Relaxed structures: AgInSnTe4

In AgInSnTe4, one Sn atom in 5 was replaced by Ga, Nb or Pb. All runs used one cell of 35 atoms, in which the atoms and the lattice relaxed.

Ga substituting for Sn in AgInSnTe4 (I-4), 1 in 5, relaxed in r2SCAN:
{"group": "I-4", "cell": {"a": 14.03, "c": 12.304}, "sites": [["Ag", "2a", 0, 0, 0], ["Ag", "8g", 0.0992, 0.7022, 0.5009], ["Ga", "2b", 0, 0, 0.5], ["In", "2c", 0, 0.5, 0.25], ["In", "8g", 0.1, 0.1953, 0.7452], ["Sn", "8g", 0.0989, 0.7006, 0.9999], ["Te", "8g", 0.0322, 0.8521, 0.3733], ["Te", "8g", 0.0463, 0.3655, 0.6367], ["Te", "8g", 0.0563, 0.3348, 0.1352], ["Te", "8g", 0.0663, 0.8552, 0.8627], ["Te", "8g", 0.2358, 0.2473, 0.363]]}

Ga substituting for Sn in AgInSnTe4 (I-4), 1 in 5, relaxed in PBEsol:
{"group": "I-4", "cell": {"a": 13.699, "c": 12.149}, "sites": [["Ag", "2a", 0, 0, 0], ["Ag", "8g", 0.0997, 0.7011, 0.5015], ["Ga", "2b", 0, 0, 0.5], ["In", "2c", 0, 0.5, 0.25], ["In", "8g", 0.0998, 0.1959, 0.7463], ["Sn", "8g", 0.0991, 0.7008, 0.9998], ["Te", "8g", 0.0284, 0.8488, 0.3709], ["Te", "8g", 0.0425, 0.3704, 0.6403], ["Te", "8g", 0.0601, 0.3295, 0.1387], ["Te", "8g", 0.0718, 0.8594, 0.8592], ["Te", "8g", 0.2302, 0.2433, 0.3593]]}

Nb substituting for Sn in AgInSnTe4 (I-4), 1 in 5, spin-polarized, relaxed in r2SCAN:
{"group": "I-4", "cell": {"a": 14.099, "c": 12.388}, "sites": [["Ag", "2a", 0, 0, 0], ["Ag", "8g", 0.0997, 0.6949, 0.5036], ["In", "2c", 0, 0.5, 0.25], ["In", "8g", 0.1012, 0.2014, 0.7499], ["Nb", "2b", 0, 0, 0.5], ["Sn", "8g", 0.0986, 0.7005, 0.0005], ["Te", "8g", 0.0398, 0.8519, 0.3735], ["Te", "8g", 0.0476, 0.3672, 0.6363], ["Te", "8g", 0.055, 0.3345, 0.1369], ["Te", "8g", 0.0638, 0.8534, 0.8641], ["Te", "8g", 0.234, 0.2465, 0.3654]]}

Nb substituting for Sn in AgInSnTe4 (I-4), 1 in 5, spin-polarized, relaxed in PBEsol:
{"group": "I-4", "cell": {"a": 13.748, "c": 12.231}, "sites": [["Ag", "2a", 0, 0, 0], ["Ag", "8g", 0.1009, 0.6959, 0.5054], ["In", "2c", 0, 0.5, 0.25], ["In", "8g", 0.1008, 0.2004, 0.7493], ["Nb", "2b", 0, 0, 0.5], ["Sn", "8g", 0.0975, 0.7001, 0.0005], ["Te", "8g", 0.0334, 0.8482, 0.3728], ["Te", "8g", 0.0436, 0.3723, 0.6401], ["Te", "8g", 0.0609, 0.3295, 0.1396], ["Te", "8g", 0.0697, 0.8576, 0.8608], ["Te", "8g", 0.2284, 0.2441, 0.3612]]}

Pb substituting for Sn in AgInSnTe4 (I-4), 1 in 5, relaxed in r2SCAN:
{"group": "I-4", "cell": {"a": 14.134, "c": 12.39}, "sites": [["Ag", "2a", 0, 0, 0], ["Ag", "8g", 0.0987, 0.7004, 0.4964], ["In", "2c", 0, 0.5, 0.25], ["In", "8g", 0.1018, 0.201, 0.7516], ["Pb", "2b", 0, 0, 0.5], ["Sn", "8g", 0.1015, 0.7, 0.9995], ["Te", "8g", 0.0352, 0.8421, 0.3569], ["Te", "8g", 0.0462, 0.3638, 0.6349], ["Te", "8g", 0.0517, 0.3352, 0.1353], ["Te", "8g", 0.0636, 0.8529, 0.8649], ["Te", "8g", 0.2347, 0.2439, 0.3671]]}

Pb substituting for Sn in AgInSnTe4 (I-4), 1 in 5, relaxed in PBEsol:
{"group": "I-4", "cell": {"a": 13.802, "c": 12.207}, "sites": [["Ag", "2a", 0, 0, 0], ["Ag", "8g", 0.0984, 0.7002, 0.497], ["In", "2c", 0, 0.5, 0.25], ["In", "8g", 0.1019, 0.2008, 0.7514], ["Pb", "2b", 0, 0, 0.5], ["Sn", "8g", 0.1016, 0.7001, 0.9996], ["Te", "8g", 0.0299, 0.8378, 0.3536], ["Te", "8g", 0.0424, 0.3692, 0.6384], ["Te", "8g", 0.0556, 0.3301, 0.1385], ["Te", "8g", 0.0688, 0.8571, 0.8614], ["Te", "8g", 0.2295, 0.2397, 0.3637]]}
